Relaxed crystal structures

ZnGaPS (R3m), relaxed in r2SCAN+rVV10:
{"group": "R3m", "cell": {"a": 3.821, "c": 18.773}, "sites": [["Zn", "3a", 0, 0, 0], ["Ga", "3a", 0, 0, 0.4973], ["P", "3a", 0, 0, 0.1242], ["S", "3a", 0, 0, 0.622]]}

ZnGaPS (Pmm2), relaxed in r2SCAN+rVV10:
{"group": "Pmm2", "cell": {"a": 3.864, "b": 3.825, "c": 5.376}, "sites": [["Zn", "1a", 0, 0, 0], ["S", "1b", 0, 0.5, 0.2664], ["Ga", "1d", 0.5, 0.5, 0.5269], ["P", "1c", 0.5, 0, 0.766]]}

CdZn4Se4S (I-4), relaxed in r2SCAN+rVV10:
{"group": "I-4", "cell": {"a": 8.961, "c": 5.679}, "sites": [["Cd", "2a", 0, 0, 0], ["Zn", "8g", 0.4039, 0.81, 0.0099], ["Se", "8g", 0.1075, 0.2126, 0.2679], ["S", "2d", 0, 0.5, 0.75]]}
